Relaxed surfaces of Pd3Au13 (Amm2)

Miller indices refer to the conventional cell with roughly a = 8.5 Å, b = 7.8 Å, c = 8.4 Å. A slab's termination, or an adsorbate's site, needn't be the most stable one. Unless it was free, the lattice is the bulk crystal's, which may come from another functional.

A (111) slab (26 Au and 6 Pd atoms), relaxed in RPBE with the first 16 atoms held:
32
Lattice="5.8562 0 0 0.2257 10.2188 0 0 0 21.5255" pbc="T T F"
Au 1.604 0.829 5.88
Au 4.543 0.851 5.871
Au 3.117 3.395 5.852
Au 4.676 5.914 5.855
Au 0.33 8.491 5.878
Au 3.244 8.491 5.888
Pd 0.192 3.366 5.978
Pd 1.741 5.943 5.97
Au 0.145 1.66 8.338
Au 3.036 1.673 8.32
Au 1.637 4.231 8.279
Au 4.58 4.223 8.289
Au 0.262 6.805 8.287
Au 3.162 6.802 8.292
Pd 1.765 9.348 8.3
Au 4.705 9.358 8.326
Pd 1.571 2.541 10.701
Au 4.507 2.503 10.698
Au 0.166 5.077 10.697
Au 3.082 5.07 10.686
Au 4.611 7.65 10.691
Au 1.671 7.681 10.687
Pd 0.256 10.193 10.699
Au 3.151 10.207 10.677
Pd 1.609 5.946 13.002
Au 1.474 0.834 13.083
Au 4.413 0.809 13.106
Au 0.101 3.4 13.113
Au 3.007 3.391 13.116
Au 4.532 5.94 13.146
Au 0.199 8.49 13.127
Au 3.116 8.472 13.149

A (111) slab with H added as an adsorbate (52 Au, 1 H and 12 Pd atoms), relaxed in RPBE with the first 32 atoms held:
65
Lattice="-5.6305 10.2188 0 -11.7124 0 0 0 0 21.5255" pbc="T T F"
Au -7.331 0.847 5.912
Au -1.474 0.847 5.912
Au -10.269 0.87 5.932
Au -4.413 0.87 5.932
Au -11.645 3.434 5.908
Au -8.741 3.423 5.903
Au -5.789 3.434 5.908
Au -2.884 3.423 5.903
Au -13.07 5.976 5.863
Au -7.214 5.976 5.863
Au -14.489 8.509 5.862
Au -11.545 8.527 5.879
Au -8.633 8.509 5.862
Au -5.689 8.527 5.879
Pd -10.14 5.981 5.998
Pd -4.284 5.981 5.998
Pd -11.708 0.002 8.314
Au -8.81 0.019 8.338
Pd -5.852 0.002 8.314
Au -2.954 0.019 8.338
Au -13.089 2.539 8.325
Au -7.233 2.539 8.325
Pd -10.173 2.566 8.325
Pd -4.317 2.566 8.325
Au -14.522 5.112 8.315
Au -11.569 5.114 8.317
Au -8.666 5.112 8.315
Au -5.713 5.114 8.317
Au -15.932 7.699 8.324
Au -12.989 7.692 8.313
Au -10.076 7.699 8.324
Au -7.132 7.692 8.313
Au -11.597 1.665 10.685
Au -8.711 1.694 10.712
Au -5.741 1.666 10.681
Au -2.849 1.691 10.708
Au -10.105 4.245 10.736
Au -4.244 4.244 10.725
Au -13.021 4.254 10.722
Au -7.171 4.258 10.715
Au -14.425 6.832 10.727
Au -11.489 6.834 10.742
Au -8.574 6.835 10.728
Au -5.632 6.835 10.734
Pd -15.833 9.36 10.726
Au -12.89 9.385 10.699
Pd -9.975 9.356 10.722
Au -7.029 9.382 10.695
Pd -5.707 3.393 13.016
Pd -4.156 5.965 13.026
Au -4.29 0.852 13.148
Pd -11.558 3.383 13.066
Pd -10.007 5.969 13.075
Au -14.363 8.514 13.15
Au -8.502 8.516 13.138
Au -10.147 0.842 13.151
Au -7.212 0.877 13.161
Au -1.351 0.87 13.163
Au -8.621 3.415 13.165
Au -2.796 3.401 13.153
Au -7.073 5.941 13.151
Au -12.992 5.96 13.203
Au -11.418 8.54 13.151
Au -5.563 8.512 13.158
H -11.384 5.037 13.741

A (111) slab with H added as an adsorbate (52 Au, 1 H and 12 Pd atoms), relaxed in RPBE with the first 32 atoms held:
65
Lattice="-5.6305 10.2188 0 -11.7124 0 0 0 0 21.5255" pbc="T T F"
Au -7.331 0.847 5.912
Au -1.474 0.847 5.912
Au -10.269 0.87 5.932
Au -4.413 0.87 5.932
Au -11.645 3.434 5.908
Au -8.741 3.423 5.903
Au -5.789 3.434 5.908
Au -2.884 3.423 5.903
Au -13.07 5.976 5.863
Au -7.214 5.976 5.863
Au -14.489 8.509 5.862
Au -11.545 8.527 5.879
Au -8.633 8.509 5.862
Au -5.689 8.527 5.879
Pd -10.14 5.981 5.998
Pd -4.284 5.981 5.998
Pd -11.708 0.002 8.314
Au -8.81 0.019 8.338
Pd -5.852 0.002 8.314
Au -2.954 0.019 8.338
Au -13.089 2.539 8.325
Au -7.233 2.539 8.325
Pd -10.173 2.566 8.325
Pd -4.317 2.566 8.325
Au -14.522 5.112 8.315
Au -11.569 5.114 8.317
Au -8.666 5.112 8.315
Au -5.713 5.114 8.317
Au -15.932 7.699 8.324
Au -12.989 7.692 8.313
Au -10.076 7.699 8.324
Au -7.132 7.692 8.313
Au -11.586 1.651 10.679
Au -8.695 1.676 10.708
Au -5.73 1.655 10.685
Au -2.841 1.683 10.717
Au -13.019 4.236 10.725
Au -10.092 4.228 10.724
Au -7.155 4.24 10.722
Au -4.237 4.228 10.724
Au -14.419 6.818 10.728
Au -11.476 6.818 10.734
Au -8.558 6.819 10.721
Au -5.616 6.818 10.744
Pd -15.819 9.339 10.722
Pd -9.961 9.35 10.723
Au -12.873 9.37 10.694
Au -7.02 9.37 10.696
Pd -11.546 3.354 13.015
Pd -9.982 5.937 13.023
Au -10.124 0.823 13.147
Au -8.606 3.387 13.145
Pd -5.668 3.37 13.077
Pd -4.131 5.923 13.084
Au -14.338 8.485 13.137
Au -8.475 8.49 13.139
Au -5.536 8.494 13.148
Au -7.186 0.848 13.159
Au -4.272 0.803 13.153
Au -1.329 0.851 13.159
Au -2.719 3.375 13.23
Au -12.886 5.923 13.154
Au -7.07 5.922 13.163
Au -11.396 8.491 13.152
H -4.34 4.304 13.815

A (111) slab with H added as an adsorbate (52 Au, 1 H and 12 Pd atoms), relaxed in RPBE with the first 32 atoms held:
65
Lattice="-5.6305 10.2188 0 -11.7124 0 0 0 0 21.5255" pbc="T T F"
Au -10.108 0.829 5.88
Au -4.252 0.829 5.88
Au -7.169 0.851 5.871
Au -1.313 0.851 5.871
Au -8.596 3.395 5.852
Au -2.739 3.395 5.852
Au -12.892 5.914 5.855
Au -7.036 5.914 5.855
Au -14.325 8.491 5.888
Au -11.383 8.491 5.878
Au -8.468 8.491 5.888
Au -5.526 8.491 5.878
Pd -11.52 3.366 5.978
Pd -5.664 3.366 5.978
Pd -9.971 5.943 5.97
Pd -4.115 5.943 5.97
Au -11.567 1.66 8.338
Au -8.676 1.673 8.32
Au -5.711 1.66 8.338
Au -2.82 1.673 8.32
Au -12.989 4.223 8.289
Au -10.076 4.231 8.279
Au -7.132 4.223 8.289
Au -4.22 4.231 8.279
Au -14.406 6.802 8.292
Au -11.45 6.805 8.287
Au -8.55 6.802 8.292
Au -5.594 6.805 8.287
Pd -15.804 9.348 8.3
Pd -9.948 9.348 8.3
Au -12.863 9.358 8.326
Au -7.007 9.358 8.326
Au -8.802 0.007 10.682
Pd -5.839 0.001 10.702
Au -2.94 0.011 10.681
Au -13.071 2.522 10.698
Au -7.218 2.527 10.701
Pd -10.153 2.56 10.703
Pd -4.298 2.566 10.703
Au -14.503 5.091 10.703
Au -11.557 5.092 10.696
Au -8.633 5.095 10.701
Au -5.699 5.102 10.706
Au -15.91 7.698 10.693
Au -12.97 7.67 10.693
Au -10.049 7.704 10.687
Au -7.11 7.675 10.701
Pd -17.326 10.209 10.717
Pd -10.125 5.977 13
Au -7.314 0.844 13.119
Au -1.457 0.843 13.123
Au -10.249 0.877 13.103
Au -4.395 0.866 13.092
Au -11.635 3.429 13.115
Au -8.736 3.41 13.127
Au -5.773 3.41 13.115
Au -2.863 3.413 13.115
Au -13.055 5.968 13.136
Pd -4.275 5.977 13.068
Au -11.53 8.523 13.129
Au -8.625 8.514 13.14
Au -7.257 5.932 13.211
Au -14.446 8.515 13.153
Au -5.652 8.58 13.188
H -5.654 6.768 13.831

A (111) slab with O2H added as an adsorbate (52 Au, 1 H, 2 O and 12 Pd atoms), relaxed in RPBE with the first 32 atoms held:
67
Lattice="-5.6305 10.2188 0 -11.7124 0 0 0 0 21.5255" pbc="T T F"
Au -7.331 0.847 5.912
Au -1.474 0.847 5.912
Au -10.269 0.87 5.932
Au -4.413 0.87 5.932
Au -11.645 3.434 5.908
Au -8.741 3.423 5.903
Au -5.789 3.434 5.908
Au -2.884 3.423 5.903
Au -13.07 5.976 5.863
Au -7.214 5.976 5.863
Au -14.489 8.509 5.862
Au -11.545 8.527 5.879
Au -8.633 8.509 5.862
Au -5.689 8.527 5.879
Pd -10.14 5.981 5.998
Pd -4.284 5.981 5.998
Pd -11.708 0.002 8.314
Au -8.81 0.019 8.338
Pd -5.852 0.002 8.314
Au -2.954 0.019 8.338
Au -13.089 2.539 8.325
Au -7.233 2.539 8.325
Pd -10.173 2.566 8.325
Pd -4.317 2.566 8.325
Au -14.522 5.112 8.315
Au -11.569 5.114 8.317
Au -8.666 5.112 8.315
Au -5.713 5.114 8.317
Au -15.932 7.699 8.324
Au -12.989 7.692 8.313
Au -10.076 7.699 8.324
Au -7.132 7.692 8.313
Au -11.572 1.644 10.677
Au -8.686 1.671 10.711
Au -5.718 1.679 10.704
Au -2.83 1.664 10.703
Au -12.989 4.242 10.703
Au -10.065 4.23 10.715
Au -7.121 4.222 10.74
Au -4.222 4.219 10.728
Au -11.482 6.824 10.729
Au -8.565 6.818 10.699
Au -5.602 6.807 10.745
Pd -15.811 9.339 10.723
Au -12.872 9.371 10.696
Pd -9.97 9.352 10.716
Au -7.012 9.358 10.692
Au -14.434 6.796 10.753
Pd -11.492 3.348 13.007
Pd -9.993 5.942 13.017
Au -4.253 0.804 13.138
Au -8.594 3.389 13.145
Au -2.654 3.354 13.102
Pd -4.132 5.914 13.087
Au -7.112 5.954 13.105
Au -14.326 8.48 13.144
Au -8.484 8.499 13.131
Au -10.098 0.814 13.153
Au -7.169 0.847 13.158
Au -1.294 0.816 13.153
Pd -5.604 3.403 13.158
Au -12.885 5.905 13.154
Au -11.396 8.487 13.151
Au -5.526 8.488 13.155
O -5.294 3.74 15.145
O -4.67 5.039 15.364
H -5.446 5.583 15.616

A (111) slab with O2H added as an adsorbate (52 Au, 1 H, 2 O and 12 Pd atoms), relaxed in RPBE with the first 32 atoms held:
67
Lattice="-5.6305 10.2188 0 -11.7124 0 0 0 0 21.5255" pbc="T T F"
Au -7.331 0.847 5.912
Au -1.474 0.847 5.912
Au -10.269 0.87 5.932
Au -4.413 0.87 5.932
Au -11.645 3.434 5.908
Au -8.741 3.423 5.903
Au -5.789 3.434 5.908
Au -2.884 3.423 5.903
Au -13.07 5.976 5.863
Au -7.214 5.976 5.863
Au -14.489 8.509 5.862
Au -11.545 8.527 5.879
Au -8.633 8.509 5.862
Au -5.689 8.527 5.879
Pd -10.14 5.981 5.998
Pd -4.284 5.981 5.998
Pd -11.708 0.002 8.314
Au -8.81 0.019 8.338
Pd -5.852 0.002 8.314
Au -2.954 0.019 8.338
Au -13.089 2.539 8.325
Au -7.233 2.539 8.325
Pd -10.173 2.566 8.325
Pd -4.317 2.566 8.325
Au -14.522 5.112 8.315
Au -11.569 5.114 8.317
Au -8.666 5.112 8.315
Au -5.713 5.114 8.317
Au -15.932 7.699 8.324
Au -12.989 7.692 8.313
Au -10.076 7.699 8.324
Au -7.132 7.692 8.313
Au -5.727 1.645 10.677
Au -11.585 1.672 10.703
Au -8.702 1.666 10.696
Au -2.841 1.672 10.707
Au -12.995 4.229 10.727
Au -10.083 4.237 10.729
Au -7.143 4.243 10.702
Au -4.224 4.23 10.717
Au -14.429 6.822 10.706
Au -5.642 6.824 10.73
Pd -15.836 9.348 10.716
Pd -9.963 9.337 10.72
Au -12.878 9.358 10.691
Au -7.029 9.364 10.697
Au -11.467 6.806 10.758
Au -8.602 6.792 10.769
Pd -5.661 3.353 13.009
Pd -4.161 5.94 13.018
Au -10.124 0.812 13.149
Au -4.26 0.822 13.149
Au -8.546 3.341 13.098
Pd -11.515 3.369 13.077
Au -2.76 3.385 13.146
Au -12.992 5.934 13.11
Au -14.357 8.499 13.132
Au -11.402 8.506 13.141
Au -8.484 8.49 13.147
Au -7.171 0.823 13.155
Au -1.329 0.848 13.158
Pd -10.03 5.895 13.172
Au -7.054 5.906 13.154
Au -5.552 8.491 13.151
O -10.344 5.588 15.162
O -10.958 4.291 15.396
H -10.182 3.752 15.661

A (111) slab with O2H added as an adsorbate (52 Au, 1 H, 2 O and 12 Pd atoms), relaxed in RPBE with the first 32 atoms held:
67
Lattice="-5.6305 10.2188 0 -11.7124 0 0 0 0 21.5255" pbc="T T F"
Au -7.331 0.847 5.912
Au -1.474 0.847 5.912
Au -10.269 0.87 5.932
Au -4.413 0.87 5.932
Au -11.645 3.434 5.908
Au -8.741 3.423 5.903
Au -5.789 3.434 5.908
Au -2.884 3.423 5.903
Au -13.07 5.976 5.863
Au -7.214 5.976 5.863
Au -14.489 8.509 5.862
Au -11.545 8.527 5.879
Au -8.633 8.509 5.862
Au -5.689 8.527 5.879
Pd -10.14 5.981 5.998
Pd -4.284 5.981 5.998
Pd -11.708 0.002 8.314
Au -8.81 0.019 8.338
Pd -5.852 0.002 8.314
Au -2.954 0.019 8.338
Au -13.089 2.539 8.325
Au -7.233 2.539 8.325
Pd -10.173 2.566 8.325
Pd -4.317 2.566 8.325
Au -14.522 5.112 8.315
Au -11.569 5.114 8.317
Au -8.666 5.112 8.315
Au -5.713 5.114 8.317
Au -15.932 7.699 8.324
Au -12.989 7.692 8.313
Au -10.076 7.699 8.324
Au -7.132 7.692 8.313
Au -5.718 1.639 10.676
Au -11.584 1.675 10.717
Au -8.692 1.655 10.696
Au -2.833 1.667 10.709
Au -12.986 4.22 10.728
Au -10.074 4.218 10.727
Au -7.128 4.243 10.697
Au -4.212 4.228 10.713
Au -14.429 6.821 10.696
Au -11.461 6.802 10.748
Au -5.635 6.825 10.727
Pd -9.956 9.333 10.723
Pd -15.836 9.352 10.718
Au -12.87 9.353 10.691
Au -7.021 9.367 10.697
Au -8.589 6.793 10.77
Pd -5.625 3.338 13.006
Pd -4.153 5.932 13.014
Au -8.479 3.313 13.078
Pd -11.457 3.371 13.123
Au -2.739 3.377 13.141
Pd -9.965 5.885 13.11
Au -13.002 5.952 13.079
Au -14.348 8.498 13.132
Au -11.379 8.478 13.145
Au -10.105 0.8 13.152
Au -7.14 0.794 13.157
Au -4.236 0.804 13.155
Au -1.311 0.844 13.165
Au -7.025 5.895 13.157
Au -8.47 8.474 13.15
Au -5.542 8.484 13.156
O -10.654 4.523 14.776
O -11.636 5.096 15.71
H -11.665 4.381 16.377
